Relaxed structures: Na2HgBr4

One point defect at a time was put into Na2HgBr4: Na vacancy; Br vacancy (5-fold site); Hg vacancy. The perfect cell has 28 atoms. Its lattice was held, and the atoms relaxed.

Na2HgBr4 (Cmmm), relaxed in r2SCAN+D4:
{"group": "Cmmm", "cell": {"a": 8.342, "b": 11.774, "c": 4.125}, "sites": [["Br", "4g", 0.2361, 0.5, 0], ["Br", "4j", 0, 0.2594, 0.5], ["Hg", "2c", 0, 0.5, 0.5], ["Na", "4e", 0.25, 0.25, 0]]}

A neutral Na vacancy in Na2HgBr4 (Cmmm), 28-atom cell, spin-polarized, relaxed in r2SCAN:
{"group": "C2/m", "cell": {"a": 14.553, "b": 16.569, "c": 8.426, "beta": 125.38}, "sites": [["Br", "4i", 0.2474, 0, 0.7231], ["Br", "4i", 0.2483, 0, 0.2517], ["Br", "8j", 0.0175, 0.3748, 0.2714], ["Br", "8j", 0.0178, 0.126, 0.2662], ["Br", "8j", 0.2494, 0.2487, 0.2632], ["Hg", "8j", 0.2464, 0.3768, 0.5004], ["Na", "2a", 0, 0, 0], ["Na", "2c", 0, 0, 0.5], ["Na", "2d", 0, 0.5, 0.5], ["Na", "4g", 0, 0.2558, 0], ["Na", "4h", 0, 0.2517, 0.5]]}

A neutral Na vacancy in Na2HgBr4 (Cmmm), 28-atom cell, spin-polarized, relaxed in PBEsol:
{"group": "C2/m", "cell": {"a": 14.529, "b": 16.439, "c": 8.431, "beta": 125.47}, "sites": [["Br", "4i", 0.2472, 0, 0.7191], ["Br", "4i", 0.248, 0, 0.2554], ["Br", "8j", 0.0182, 0.1262, 0.2664], ["Br", "8j", 0.0186, 0.3751, 0.2727], ["Br", "8j", 0.2493, 0.2489, 0.2675], ["Hg", "8j", 0.2471, 0.3766, 0.5009], ["Na", "2a", 0, 0, 0], ["Na", "2c", 0, 0, 0.5], ["Na", "2d", 0, 0.5, 0.5], ["Na", "4g", 0, 0.2565, 0], ["Na", "4h", 0, 0.2521, 0.5]]}

A neutral Na vacancy in Na2HgBr4 (Cmmm), 28-atom cell, spin-polarized, relaxed in r2SCAN+D4:
{"group": "C2/m", "cell": {"a": 14.43, "b": 16.498, "c": 8.342, "beta": 125.32}, "sites": [["Br", "4i", 0.2486, 0, 0.7301], ["Br", "4i", 0.2487, 0, 0.2509], ["Br", "8j", 0.0152, 0.3753, 0.2671], ["Br", "8j", 0.0168, 0.1259, 0.2659], ["Br", "8j", 0.2496, 0.2483, 0.2607], ["Hg", "8j", 0.2456, 0.3769, 0.4973], ["Na", "2a", 0, 0, 0], ["Na", "2c", 0, 0, 0.5], ["Na", "2d", 0, 0.5, 0.5], ["Na", "4g", 0, 0.2548, 0], ["Na", "4h", 0, 0.2522, 0.5]]}

A neutral Br vacancy (5-fold site) in Na2HgBr4 (Cmmm), 28-atom cell, relaxed in r2SCAN:
{"group": "Imm2", "cell": {"a": 8.426, "b": 16.569, "c": 11.866}, "sites": [["Br", "2a", 0, 0, 0.257], ["Br", "2a", 0, 0, 0.7487], ["Br", "2b", 0, 0.5, 0.7393], ["Br", "4d", 0, 0.2529, 0.258], ["Br", "4d", 0, 0.2571, 0.7409], ["Br", "8e", 0.2297, 0.123, 0.504], ["Br", "8e", 0.2472, 0.3653, 0.4971], ["Hg", "2a", 0, 0, 0.4999], ["Hg", "2b", 0, 0.5, 0.4867], ["Hg", "4d", 0, 0.2536, 0.4987], ["Na", "8e", 0.2321, 0.1338, 0.7541], ["Na", "8e", 0.2493, 0.1217, 0.2476]]}

A neutral Br vacancy (5-fold site) in Na2HgBr4 (Cmmm), 28-atom cell, relaxed in PBEsol:
{"group": "Imm2", "cell": {"a": 8.431, "b": 16.439, "c": 11.832}, "sites": [["Br", "2a", 0, 0, 0.2535], ["Br", "2a", 0, 0, 0.7454], ["Br", "2b", 0, 0.5, 0.7633], ["Br", "4d", 0, 0.255, 0.2513], ["Br", "4d", 0, 0.2591, 0.7414], ["Br", "8e", 0.2297, 0.3791, 0.4935], ["Br", "8e", 0.2322, 0.1246, 0.5014], ["Hg", "2a", 0, 0, 0.498], ["Hg", "2b", 0, 0.5, 0.5302], ["Hg", "4d", 0, 0.2506, 0.4954], ["Na", "8e", 0.2297, 0.1344, 0.7494], ["Na", "8e", 0.2439, 0.124, 0.2485]]}

A neutral Br vacancy (5-fold site) in Na2HgBr4 (Cmmm), 28-atom cell, relaxed in r2SCAN+D4:
{"group": "Imm2", "cell": {"a": 8.342, "b": 16.498, "c": 11.774}, "sites": [["Br", "2a", 0, 0, 0.2552], ["Br", "2a", 0, 0, 0.7498], ["Br", "2b", 0, 0.5, 0.7383], ["Br", "4d", 0, 0.2528, 0.2571], ["Br", "4d", 0, 0.2564, 0.7426], ["Br", "8e", 0.2329, 0.1227, 0.5039], ["Br", "8e", 0.2499, 0.1343, 0.9975], ["Hg", "2a", 0, 0, 0.4992], ["Hg", "2b", 0, 0.5, 0.4837], ["Hg", "4d", 0, 0.2537, 0.4994], ["Na", "8e", 0.234, 0.1327, 0.754], ["Na", "8e", 0.2496, 0.1218, 0.2479]]}

A neutral Hg vacancy in Na2HgBr4 (Cmmm), 28-atom cell, spin-polarized, relaxed in r2SCAN:
{"group": "Immm", "cell": {"a": 8.426, "b": 11.866, "c": 16.569}, "sites": [["Br", "4g", 0, 0.2697, 0], ["Br", "4h", 0, 0.2149, 0.5], ["Br", "8l", 0, 0.2529, 0.2453], ["Br", "8m", 0.2244, 0.5, 0.3645], ["Br", "8m", 0.2272, 0.5, 0.1324], ["Hg", "2d", 0, 0.5, 0], ["Hg", "4j", 0, 0.5, 0.2508], ["Na", "16o", 0.2377, 0.2525, 0.3752]]}

A neutral Hg vacancy in Na2HgBr4 (Cmmm), 28-atom cell, spin-polarized, relaxed in PBEsol:
{"group": "Immm", "cell": {"a": 8.431, "b": 11.832, "c": 16.439}, "sites": [["Br", "4g", 0, 0.2686, 0], ["Br", "4h", 0, 0.2096, 0.5], ["Br", "8l", 0, 0.2557, 0.2449], ["Br", "8m", 0.225, 0.5, 0.1299], ["Br", "8m", 0.2258, 0.5, 0.3617], ["Hg", "2d", 0, 0.5, 0], ["Hg", "4j", 0, 0.5, 0.2492], ["Na", "16o", 0.2376, 0.2533, 0.3758]]}

A neutral Hg vacancy in Na2HgBr4 (Cmmm), 28-atom cell, spin-polarized, relaxed in r2SCAN+D4:
{"group": "Immm", "cell": {"a": 8.342, "b": 11.774, "c": 16.498}, "sites": [["Br", "4g", 0, 0.2672, 0], ["Br", "4h", 0, 0.2125, 0.5], ["Br", "8l", 0, 0.2517, 0.2456], ["Br", "8m", 0.2269, 0.5, 0.3659], ["Br", "8m", 0.2294, 0.5, 0.1324], ["Hg", "2d", 0, 0.5, 0], ["Hg", "4j", 0, 0.5, 0.2516], ["Na", "16o", 0.2384, 0.2527, 0.3755]]}
